Relaxed structures from a DFT study of interstitial N in Si (Fd-3m)

They can include metastable forms and reference structures, such as a clean host or a free molecule. Learned potentials proposed many of the starting structures, and made any amorphous part.

A periodic cell (NSi256, charge +1), relaxed in HSE06:
257
Lattice="-10.8781 10.8781 10.8781 10.8781 -10.8781 10.8781 10.8781 10.8781 -10.8781" pbc="T T T"
Si 10.869 10.882 -10.86
Si 9.508 9.517 -9.51
Si 12.235 9.516 -6.808
Si 9.505 12.249 -6.807
Si 8.144 8.154 -5.457
Si 13.601 8.152 -5.459
Si 10.87 10.882 -5.459
Si 5.435 5.44 -5.43
Si 9.519 4.08 -4.078
Si 6.798 6.801 -4.078
Si 12.237 6.783 -4.113
Si 4.077 9.518 -4.078
Si 9.502 9.518 -4.113
Si 6.786 12.244 -4.097
Si 4.078 14.968 -4.079
Si 4.097 4.121 -4.01
Si 13.593 5.424 -2.752
Si 10.855 8.136 -2.781
Si 8.142 10.874 -2.752
Si 5.447 2.728 -2.678
Si 10.879 2.72 -2.717
Si 16.321 2.725 -2.722
Si 8.156 5.437 -2.72
Si 2.712 5.465 -2.68
Si 5.438 8.16 -2.717
Si 2.719 10.878 -2.718
Si 5.444 13.602 -2.722
Si 2.726 16.29 -2.679
Si 14.959 1.363 -1.363
Si 12.241 4.083 -1.365
Si 9.52 6.801 -1.372
Si 14.959 6.778 -1.409
Si 6.802 9.522 -1.365
Si 12.21 9.491 -1.445
Si 4.081 12.24 -1.363
Si 9.497 12.241 -1.409
Si 4.083 1.365 -1.327
Si 9.537 1.363 -1.337
Si 20.384 1.366 -1.334
Si 1.353 4.091 -1.334
Si 6.809 4.09 -1.337
Si 4.082 6.818 -1.338
Si 1.355 14.937 -1.337
Si 4.084 17.665 -1.334
Si 1.354 20.391 -1.327
Si 13.555 8.115 -0.095
Si 10.834 10.837 -0.095
Si 5.446 -0.004 0.018
Si 10.891 -0.003 0.011
Si 16.302 0.003 0.011
Si 2.715 2.728 0.018
Si 8.168 2.722 0.012
Si 13.6 2.725 -0.004
Si 5.441 5.449 0.012
Si 10.877 5.445 -0.007
Si 2.715 8.172 0.011
Si 8.164 8.158 -0.007
Si 5.444 10.881 -0.004
Si 2.722 13.583 0.011
Si -0.004 16.307 0.012
Si 2.723 19.028 0.018
Si 4.092 -1.373 1.371
Si 9.53 -1.366 1.365
Si 1.346 1.373 1.371
Si 6.807 1.361 1.368
Si 12.248 1.363 1.361
Si 17.664 1.366 1.365
Si 4.08 4.088 1.368
Si 9.527 4.086 1.363
Si 14.952 4.09 1.358
Si 1.353 6.811 1.365
Si 6.805 6.808 1.363
Si 12.243 6.802 1.352
Si 4.082 9.529 1.361
Si 9.521 9.524 1.352
Si 1.356 12.227 1.361
Si 6.809 12.233 1.358
Si 4.085 14.945 1.365
Si 1.358 17.668 1.368
Si 2.719 0 2.717
Si 8.169 -0.004 2.719
Si 13.597 0 2.722
Si 19.025 0.004 2.719
Si -0.03 2.748 2.716
Si 5.443 2.725 2.719
Si 10.888 2.724 2.717
Si 16.306 2.73 2.721
Si 8.166 5.447 2.719
Si 13.592 5.447 2.721
Si 2.715 5.45 2.719
Si -0.011 8.169 2.721
Si 5.443 8.17 2.717
Si 10.88 8.161 2.71
Si 2.719 10.878 2.722
Si 8.166 10.873 2.721
Si -0.005 13.586 2.717
Si 5.449 13.587 2.721
Si 2.722 16.306 2.719
Si -0.006 19.031 2.719
Si 14.954 -4.083 4.085
Si 6.81 -1.371 4.071
Si 12.243 -1.364 4.078
Si 17.663 -1.361 4.071
Si 4.081 1.362 4.07
Si 9.531 1.36 4.071
Si 14.951 1.364 4.079
Si 1.348 4.092 4.071
Si 6.805 4.087 4.073
Si 12.24 4.083 4.085
Si -1.384 6.817 4.074
Si 4.079 6.812 4.071
Si 9.523 6.804 4.088
Si 1.354 9.524 4.078
Si 6.802 9.521 4.085
Si -1.365 12.235 4.085
Si 4.083 12.232 4.079
Si 1.358 14.944 4.071
Si -4.086 14.952 4.088
Si -1.368 17.669 4.073
Si 4.089 17.664 4.071
Si 12.12 9.4 4.295
Si 8.17 -2.734 5.426
Si 13.595 -2.723 5.445
Si 5.445 -0.004 5.419
Si 10.887 0 5.432
Si 16.306 0 5.432
Si -2.733 2.734 5.426
Si 2.715 2.726 5.419
Si 8.172 2.724 5.421
Si 13.598 2.723 5.445
Si 10.88 5.438 5.448
Si -0.015 5.452 5.426
Si 5.443 5.453 5.421
Si -2.748 8.171 5.431
Si 2.719 8.169 5.432
Si 8.157 8.162 5.448
Si -0.004 10.877 5.445
Si 5.442 10.879 5.445
Si -2.719 13.594 5.448
Si 2.719 13.587 5.432
Si -0.005 16.303 5.421
Si 13.608 8.1 5.556
Si -5.382 10.867 5.556
Si 10.82 10.889 5.555
Si 9.523 -6.804 6.803
Si 6.805 -4.087 6.784
Si 12.237 -4.09 6.799
Si 4.082 -1.363 6.773
Si 9.53 -1.366 6.781
Si 1.356 1.363 6.773
Si 6.814 1.36 6.765
Si 12.238 1.36 6.8
Si -1.368 4.087 6.784
Si 4.079 4.095 6.765
Si 9.517 4.077 6.8
Si -4.086 6.804 6.803
Si 1.352 6.811 6.781
Si 6.796 6.798 6.8
Si -1.372 9.518 6.799
Si 4.079 9.519 6.8
Si 1.359 12.237 6.8
Si 6.809 12.238 6.799
Si 4.085 14.945 6.781
Si 12.219 6.756 6.869
Si -6.796 9.515 6.863
Si 9.476 9.5 6.868
Si -4.038 12.256 6.869
Si 5.44 -2.722 8.13
Si 2.719 0 8.122
Si 8.173 0.004 8.126
Si -0.003 2.722 8.13
Si 5.461 2.742 8.098
Si 2.723 5.454 8.126
Si 10.865 -8.146 8.195
Si 8.157 -5.439 8.157
Si 10.872 -2.724 8.156
Si 10.877 2.717 8.161
Si -2.72 5.439 8.157
Si 8.159 5.441 8.159
Si -5.428 8.146 8.195
Si -0.006 8.153 8.156
Si 5.436 8.158 8.161
Si 10.869 8.15 8.2
Si -8.159 10.878 8.207
Si -2.694 10.871 8.199
Si 2.719 10.878 8.16
Si 8.131 10.885 8.198
Si 4.106 1.387 9.433
Si 6.794 -6.786 9.524
Si 9.504 -4.075 9.524
Si 6.819 -1.363 9.469
Si 12.234 -1.362 9.515
Si 9.513 1.356 9.513
Si -4.067 4.075 9.523
Si 1.356 4.1 9.469
Si 6.796 4.077 9.506
Si -1.356 6.786 9.524
Si 4.074 6.794 9.513
Si 9.507 6.788 9.541
Si -4.068 9.512 9.544
Si 1.357 9.515 9.515
Si 6.778 9.514 9.54
Si 5.481 0.041 10.783
Si 2.76 2.762 10.783
Si 8.142 -8.144 10.89
Si 5.422 -5.418 10.876
Si 10.863 -5.424 10.89
Si 8.137 -2.704 10.876
Si 10.872 -0.003 10.874
Si -2.699 2.704 10.876
Si 8.152 2.72 10.871
Si -5.426 5.424 10.89
Si 0.015 5.418 10.876
Si 5.439 5.433 10.871
Si -2.705 8.144 10.891
Si 2.716 8.153 10.874
Si 8.148 8.156 10.89
Si 3.914 -1.195 11.985
Si 1.522 1.196 11.985
Si 9.472 -6.753 12.246
Si 6.69 -3.972 12.241
Si 9.507 -1.355 12.236
Si 6.794 1.354 12.23
Si -1.254 3.972 12.241
Si 4.072 4.075 12.23
Si 9.51 4.069 12.241
Si -4.035 6.753 12.246
Si 1.364 6.788 12.236
Si 6.788 6.792 12.241
Si 4.068 9.515 12.239
N 2.718 0 12.552
Si 8.086 -5.368 13.591
Si 5.258 -2.54 13.58
Si 8.15 0.005 13.6
Si 0.178 2.54 13.579
Si 5.436 2.717 13.588
Si -2.649 5.368 13.591
Si 2.724 5.431 13.6
Si 8.149 5.431 13.597
Si -5.411 8.13 13.594
Si 0.009 8.148 13.599
Si 5.427 8.154 13.595
Si 2.721 -0.002 14.241
Si 6.78 -6.776 14.952
Si 4.048 -4.042 14.955
Si 6.76 -1.329 14.954
Si -1.323 1.329 14.954
Si 1.389 4.041 14.954
Si -4.057 4.061 14.952
Si -1.342 6.776 14.952
Si 4.197 1.477 15.173
Si 5.425 -5.412 16.31
Si -2.693 2.706 16.309
Si -5.426 5.426 16.304
Si 0.012 5.411 16.309
Si 2.707 2.777 16.433
Si 1.356 1.363 17.741

A periodic cell (NSi256, net moment 1 μB), relaxed in HSE06:
257
Lattice="-10.8781 10.8781 10.8781 10.8781 -10.8781 10.8781 10.8781 10.8781 -10.8781" pbc="T T T"
Si 10.87 10.881 -10.864
Si 12.235 9.516 -6.808
Si 9.505 12.248 -6.807
Si 8.143 8.155 -5.456
Si 13.601 8.151 -5.459
Si 10.871 10.882 -5.458
Si 5.432 5.437 -5.425
Si 9.517 4.077 -4.079
Si 6.797 6.8 -4.078
Si 12.236 6.781 -4.115
Si 4.077 9.517 -4.079
Si 9.501 9.519 -4.112
Si 6.784 12.244 -4.098
Si 4.091 4.131 -3.995
Si 10.856 8.134 -2.782
Si 8.142 10.877 -2.752
Si 5.448 2.728 -2.68
Si 10.879 2.721 -2.716
Si 8.156 5.437 -2.719
Si 13.594 5.426 -2.749
Si 2.713 5.475 -2.67
Si 5.44 8.162 -2.715
Si 2.719 10.878 -2.72
Si 5.442 13.605 -2.723
Si 2.721 16.289 -2.676
Si 12.24 4.086 -1.363
Si 9.52 6.8 -1.372
Si 14.957 6.783 -1.404
Si 6.804 9.523 -1.363
Si 12.209 9.485 -1.447
Si 4.082 12.24 -1.364
Si 9.495 12.243 -1.408
Si 4.082 1.363 -1.333
Si 9.54 1.363 -1.334
Si 20.385 1.367 -1.337
Si 1.351 4.089 -1.337
Si 6.809 4.087 -1.337
Si 4.082 6.825 -1.331
Si 1.355 14.935 -1.334
Si 4.085 17.666 -1.336
Si 1.356 20.393 -1.334
Si 13.564 8.13 -0.089
Si 10.836 10.837 -0.107
Si 5.445 -0.003 0.015
Si 10.893 -0.003 0.013
Si 16.297 0.002 0.016
Si 2.715 2.727 0.015
Si 8.17 2.725 0.015
Si 13.601 2.726 -0.006
Si 5.443 5.45 0.013
Si 10.88 5.451 -0.002
Si 2.716 8.178 0.016
Si 8.169 8.161 -0.004
Si 5.446 10.883 -0.004
Si 2.721 13.581 0.013
Si -0.006 16.304 0.015
Si 2.721 19.029 0.015
Si 4.089 -1.371 1.369
Si 14.941 -1.365 1.364
Si 20.387 -1.361 1.366
Si 1.345 1.373 1.369
Si 6.807 1.361 1.367
Si 12.25 1.364 1.361
Si 17.663 1.367 1.364
Si 4.08 4.088 1.366
Si 9.528 4.09 1.365
Si 14.951 4.093 1.356
Si 1.351 6.811 1.364
Si 6.808 6.809 1.363
Si 12.244 6.815 1.353
Si 4.083 9.533 1.364
Si 9.53 9.525 1.353
Si 1.354 12.224 1.361
Si 6.814 12.234 1.357
Si 4.086 14.945 1.364
Si 1.357 17.668 1.367
Si 2.717 0.001 2.716
Si 8.169 -0.004 2.718
Si 13.595 0 2.725
Si 19.024 0.003 2.718
Si -0.029 2.748 2.715
Si 5.444 2.725 2.719
Si 10.891 2.727 2.717
Si 16.305 2.732 2.72
Si 2.715 5.45 2.718
Si 8.169 5.452 2.724
Si 13.593 5.454 2.719
Si -0.013 8.169 2.72
Si 5.446 8.171 2.717
Si 10.892 8.175 2.726
Si 2.719 10.88 2.725
Si 8.173 10.875 2.721
Si -0.008 13.584 2.717
Si 5.451 13.588 2.72
Si 2.722 16.305 2.718
Si -0.007 19.031 2.719
Si 6.811 -1.372 4.071
Si 12.241 -1.366 4.08
Si 17.662 -1.361 4.07
Si 4.081 1.361 4.07
Si 9.533 1.361 4.069
Si 14.95 1.366 4.079
Si 1.348 4.091 4.071
Si 6.806 4.088 4.073
Si 12.241 4.089 4.083
Si -1.385 6.817 4.075
Si 4.08 6.813 4.07
Si 9.529 6.812 4.088
Si 1.353 9.525 4.079
Si 6.808 9.522 4.083
Si -1.37 12.233 4.083
Si 4.085 12.233 4.08
Si 1.357 14.942 4.069
Si -1.369 17.668 4.073
Si 4.09 17.663 4.071
Si 12.139 9.416 4.298
Si 8.172 -2.736 5.425
Si 13.596 -2.727 5.443
Si 5.446 -0.005 5.419
Si 10.886 -0.001 5.433
Si 16.305 0 5.431
Si -2.734 2.734 5.425
Si 2.715 2.726 5.42
Si 8.174 2.724 5.42
Si 13.597 2.726 5.444
Si 10.883 5.443 5.45
Si -0.015 5.452 5.425
Si 5.441 5.453 5.422
Si -2.751 8.173 5.428
Si 2.718 8.169 5.431
Si -0.008 10.877 5.444
Si 5.445 10.879 5.443
Si -2.725 13.592 5.45
Si 2.719 13.588 5.433
Si -0.006 16.301 5.42
Si 13.601 8.102 5.54
Si 8.159 8.164 5.453
Si -5.383 10.873 5.54
Si 10.816 10.859 5.556
Si 6.806 -4.087 6.784
Si 12.236 -4.097 6.794
Si 4.081 -1.363 6.774
Si 9.528 -1.366 6.782
Si 1.356 1.362 6.775
Si 6.816 1.36 6.763
Si 12.237 1.361 6.8
Si -1.369 4.087 6.784
Si 4.078 4.095 6.766
Si 9.519 4.079 6.799
Si 14.955 4.094 6.799
Si -4.087 6.805 6.803
Si 1.352 6.812 6.78
Si 6.796 6.799 6.8
Si -6.796 9.515 6.847
Si -1.375 9.519 6.799
Si 4.08 9.519 6.799
Si 1.357 12.237 6.8
Si 6.815 12.238 6.794
Si 4.085 14.947 6.782
Si 12.227 6.759 6.867
Si 9.466 9.505 6.883
Si -4.041 12.247 6.867
Si 5.441 -2.723 8.131
Si 2.719 0 8.125
Si 8.17 0.002 8.129
Si -0.005 2.723 8.13
Si 5.463 2.741 8.096
Si 2.719 5.455 8.127
Si 10.872 -8.154 8.184
Si 8.161 -5.442 8.152
Si 10.873 -2.728 8.152
Si 10.875 2.717 8.162
Si -2.721 5.44 8.156
Si 8.159 5.44 8.159
Si 10.868 8.148 8.198
Si -5.433 8.151 8.188
Si -0.008 8.154 8.155
Si 5.435 8.157 8.163
Si -8.16 10.878 8.196
Si -2.693 10.875 8.202
Si 2.718 10.878 8.159
Si 8.122 10.883 8.208
Si 5.447 13.602 8.152
Si 4.111 1.387 9.431
Si 6.794 -6.786 9.521
Si 9.504 -4.076 9.521
Si 6.814 -1.361 9.474
Si 12.233 -1.363 9.512
Si 9.51 1.356 9.515
Si -4.067 4.074 9.524
Si 1.353 4.102 9.47
Si 6.796 4.076 9.506
Si -1.355 6.785 9.524
Si 4.074 6.792 9.515
Si 9.509 6.788 9.541
Si -4.069 9.512 9.542
Si 1.357 9.515 9.514
Si 6.771 9.515 9.547
Si 4.082 12.241 9.513
Si 5.467 0.032 10.789
Si 2.759 2.761 10.771
Si 8.144 -8.144 10.888
Si 5.425 -5.417 10.874
Si 10.863 -5.426 10.888
Si 8.136 -2.707 10.874
Si 10.87 -0.005 10.872
Si -2.696 2.712 10.879
Si 8.146 2.716 10.876
Si -5.426 5.425 10.889
Si 0.006 5.415 10.879
Si 5.435 5.428 10.874
Si -2.707 8.145 10.889
Si 2.713 8.151 10.874
Si 8.147 8.153 10.891
Si 3.903 -1.184 12.022
Si 1.533 1.185 11.966
Si 9.471 -6.753 12.247
Si 6.69 -3.972 12.244
Si 9.503 -1.355 12.234
Si 6.781 1.353 12.231
Si 4.071 4.066 12.231
Si 9.506 4.068 12.243
Si -4.039 6.757 12.247
Si 1.362 6.783 12.235
Si 6.787 6.788 12.242
Si -1.348 9.51 12.242
Si -1.252 3.971 12.256
N 2.715 0.003 12.556
Si 8.087 -5.368 13.588
Si 5.256 -2.538 13.562
Si 8.142 0.003 13.597
Si 0.212 2.507 13.558
Si 5.421 2.705 13.604
Si -2.655 5.373 13.585
Si 2.721 5.424 13.599
Si 8.145 5.427 13.602
Si -5.415 8.133 13.592
Si 0.009 8.145 13.598
Si 5.426 8.151 13.595
Si 2.488 0.231 14.25
Si 4.053 -4.036 14.949
Si 6.754 -1.335 14.949
Si -1.3 1.319 14.949
Si 1.4 4.018 14.949
Si 6.779 -6.775 14.953
Si -4.053 4.06 14.952
Si 6.785 4.068 14.966
Si -1.342 6.771 14.952
Si 4.075 6.789 14.961
Si 4.18 1.457 15.177
Si 5.423 -5.408 16.306
Si -2.68 2.699 16.297
Si -5.424 5.424 16.303
Si 0.02 5.398 16.296
Si 2.737 2.78 16.433
Si 1.359 1.359 17.72
Si -1.351 4.07 17.675

A periodic cell (NSi256, charge -1), relaxed in HSE06:
257
Lattice="-10.8781 10.8781 10.8781 10.8781 -10.8781 10.8781 10.8781 10.8781 -10.8781" pbc="T T T"
Si 10.878 8.16 -8.158
Si 8.162 10.882 -8.159
Si 9.518 6.802 -6.799
Si 14.954 6.796 -6.793
Si 6.8 9.523 -6.799
Si 8.159 8.163 -5.44
Si 5.442 10.881 -5.435
Si 9.516 4.088 -4.087
Si 14.958 4.077 -4.077
Si 6.796 6.807 -4.08
Si 12.25 6.798 -4.089
Si 4.079 9.522 -4.075
Si 9.518 9.523 -4.079
Si 6.804 12.244 -4.079
Si 4.082 14.954 -4.075
Si 10.871 2.74 -2.707
Si 2.716 5.44 -2.716
Si 8.165 5.444 -2.732
Si 13.603 5.441 -2.719
Si 5.438 8.161 -2.715
Si 10.898 8.162 -2.739
Si 2.718 10.875 -2.71
Si 8.155 10.88 -2.715
Si 5.438 13.592 -2.713
Si 2.718 16.312 -2.717
Si 9.515 1.362 -1.358
Si 20.394 1.359 -1.361
Si 6.811 4.069 -1.384
Si 12.24 4.09 -1.352
Si 17.679 4.075 -1.36
Si 4.083 6.794 -1.357
Si 9.548 6.799 -1.392
Si 6.794 9.522 -1.353
Si 1.358 14.953 -1.355
Si 4.077 17.673 -1.358
Si 14.948 1.379 -1.343
Si 1.367 9.51 -1.344
Si 4.08 12.23 -1.348
Si 2.712 2.644 -0.078
Si 10.872 0.009 0.015
Si 16.315 0.002 -0.005
Si 8.159 2.717 -0.002
Si 13.598 2.734 0.014
Si 5.456 5.415 -0.029
Si 10.883 5.446 0
Si 0.021 5.459 0.024
Si 2.728 8.147 0.016
Si 8.201 8.157 -0.049
Si 0.003 10.871 0.013
Si 5.42 10.862 0.027
Si 2.713 13.59 0.008
Si 8.155 13.593 0.003
Si 5.438 16.313 0.001
Si 2.718 19.034 0.001
Si 4.106 3.953 1.235
Si 6.876 6.773 1.281
Si 4.072 -1.362 1.365
Si 9.517 -1.367 1.366
Si 14.958 -1.357 1.359
Si 6.81 1.34 1.354
Si 1.357 1.359 1.356
Si 12.242 1.363 1.368
Si 17.678 1.361 1.357
Si -1.349 4.087 1.364
Si 9.532 4.071 1.355
Si 14.961 4.086 1.368
Si 1.407 6.786 1.406
Si 12.239 6.803 1.363
Si -1.337 9.499 1.382
Si 4.082 9.483 1.403
Si 9.516 9.517 1.356
Si 1.369 12.221 1.377
Si 6.793 12.232 1.363
Si 4.078 14.952 1.36
Si 1.359 17.675 1.361
Si 2.797 5.286 2.581
Si 5.553 8.11 2.638
Si 5.428 -2.719 2.733
Si 10.88 -2.724 2.722
Si 16.317 -2.715 2.719
Si 2.716 0.002 2.72
Si 8.165 -0.011 2.723
Si 13.601 0 2.722
Si 0.016 2.736 2.73
Si 5.452 2.695 2.699
Si 10.885 2.716 2.725
Si 16.322 2.722 2.722
Si -2.705 5.447 2.728
Si 8.176 5.426 2.706
Si 13.597 5.439 2.722
Si 10.876 8.16 2.719
Si 8.154 10.874 2.724
Si -0.005 13.598 2.718
Si 5.435 13.592 2.725
Si 2.72 16.315 2.719
Si 0.045 8.171 2.768
Si 2.705 10.856 2.764
Si 4.237 6.596 3.818
Si 9.517 -4.081 4.083
Si 14.945 -4.065 4.078
Si 1.358 -1.358 4.081
Si 6.798 -1.362 4.086
Si 12.239 -1.36 4.08
Si 9.531 1.345 4.081
Si -1.353 1.367 4.074
Si 4.083 1.36 4.076
Si 14.961 1.362 4.082
Si 6.828 4.046 4.061
Si -4.071 4.082 4.079
Si 1.402 4.102 4.066
Si 12.239 4.079 4.084
Si -1.345 6.811 4.09
Si 9.518 6.795 4.076
Si 14.961 6.792 4.075
Si -4.077 9.518 4.077
Si 6.798 9.5 4.073
Si 12.236 9.517 4.079
Si 4.074 12.234 4.087
Si 9.517 12.236 4.076
Si -1.439 12.313 4.073
Si 1.359 14.956 4.077
Si 6.797 14.953 4.082
Si 1.22 9.671 4.158
N 2.944 7.48 4.304
Si 5.44 -5.441 5.443
Si 10.877 -5.44 5.442
Si 16.295 -5.416 5.441
Si 2.724 -2.717 5.437
Si 8.16 -2.721 5.445
Si 13.592 -2.713 5.444
Si -0.001 0.006 5.439
Si 5.44 0.002 5.441
Si 10.885 -0.007 5.444
Si -2.709 2.727 5.442
Si 2.725 2.723 5.435
Si 8.174 2.7 5.431
Si 13.599 2.718 5.444
Si -5.436 5.436 5.44
Si 5.482 5.404 5.411
Si 10.875 5.436 5.441
Si 0.042 5.474 5.443
Si 13.595 8.144 5.428
Si -2.718 8.163 5.444
Si 8.16 8.154 5.439
Si 5.424 10.858 5.439
Si 10.875 10.877 5.438
Si -2.771 13.648 5.439
Si 2.715 13.598 5.444
Si 8.154 13.592 5.44
Si 0.004 16.319 5.433
Si -0.127 11.004 5.468
Si 2.457 8.362 5.598
Si 14.949 -6.794 6.798
Si 6.801 -4.081 6.804
Si 12.235 -4.077 6.803
Si 4.082 -1.358 6.801
Si 9.519 -1.36 6.806
Si 1.364 1.365 6.796
Si 6.796 1.367 6.801
Si 12.239 1.357 6.805
Si -1.334 4.096 6.781
Si 4.078 4.1 6.785
Si 9.512 4.077 6.798
Si -4.076 6.797 6.799
Si 6.79 6.795 6.788
Si 12.236 6.794 6.8
Si -1.39 9.542 6.817
Si 9.518 9.515 6.798
Si 4.05 9.553 6.843
Si -4.092 12.243 6.792
Si 6.792 12.223 6.789
Si 1.338 12.262 6.813
Si 1.277 6.847 6.914
Si -5.447 13.593 8.147
Si 10.875 -8.157 8.158
Si 8.163 -5.44 8.165
Si 5.443 -2.717 8.162
Si 10.879 -2.718 8.169
Si 2.721 0.004 8.158
Si 8.157 0.005 8.162
Si 0.002 2.725 8.155
Si 5.428 2.734 8.153
Si 10.874 2.718 8.161
Si -2.714 5.435 8.155
Si 8.151 5.444 8.155
Si 2.712 5.457 8.159
Si -5.441 8.151 8.157
Si -0.08 8.185 8.237
Si 5.427 8.162 8.151
Si 10.876 8.156 8.159
Si -2.745 10.888 8.172
Si 2.7 10.911 8.189
Si 8.156 10.875 8.157
Si 5.44 13.591 8.157
Si 12.232 -6.798 9.52
Si 4.084 -4.078 9.521
Si 9.525 -4.083 9.529
Si 1.363 -1.357 9.517
Si 6.804 -1.359 9.524
Si -1.358 1.364 9.516
Si 4.079 1.366 9.515
Si 9.522 1.355 9.527
Si -4.076 4.077 9.516
Si 1.363 4.084 9.515
Si 6.796 4.082 9.517
Si 4.078 6.803 9.521
Si 9.515 6.797 9.517
Si -4.094 9.513 9.526
Si 1.345 9.531 9.537
Si 6.794 9.513 9.512
Si 12.236 9.514 9.516
Si -6.8 12.188 9.468
Si -1.41 6.801 9.562
Si 8.166 -8.154 10.883
Si 5.445 -5.439 10.88
Si 2.721 -2.718 10.878
Si 8.168 -2.715 10.886
Si 0 0.001 10.877
Si 5.436 0.004 10.875
Si 2.715 2.721 10.878
Si 8.156 2.721 10.877
Si -0.006 5.44 10.877
Si 5.437 5.442 10.879
Si 10.875 5.441 10.877
Si -2.753 8.158 10.91
Si 2.715 8.163 10.879
Si 8.155 8.16 10.876
Si -5.448 10.87 10.877
Si 10.875 10.876 10.878
Si 6.808 -4.08 12.24
Si 4.081 -1.359 12.238
Si 1.359 1.36 12.238
Si 6.797 1.358 12.236
Si -1.362 4.078 12.239
Si 4.077 4.08 12.236
Si 9.517 4.082 12.237
Si 1.358 6.797 12.237
Si 6.797 6.802 12.237
Si 9.516 9.516 12.236
Si -4.1 6.795 12.259
Si 5.442 -2.722 13.596
Si 2.718 -0.002 13.597
Si 8.159 -0.001 13.593
Si -0.001 2.72 13.599
Si 5.435 2.722 13.596
Si -2.722 5.437 13.602
Si 2.718 5.44 13.597
Si 8.155 5.444 13.597
Si 4.076 1.36 14.956
Si 1.358 4.081 14.957
Si 6.764 4.114 14.955
Si 5.437 -0.004 16.31
Si 2.716 2.719 16.316
Si 4.08 -1.383 17.656
Si 1.357 1.358 17.674
Si -1.364 4.076 17.675
Si 2.715 -0.035 19.003
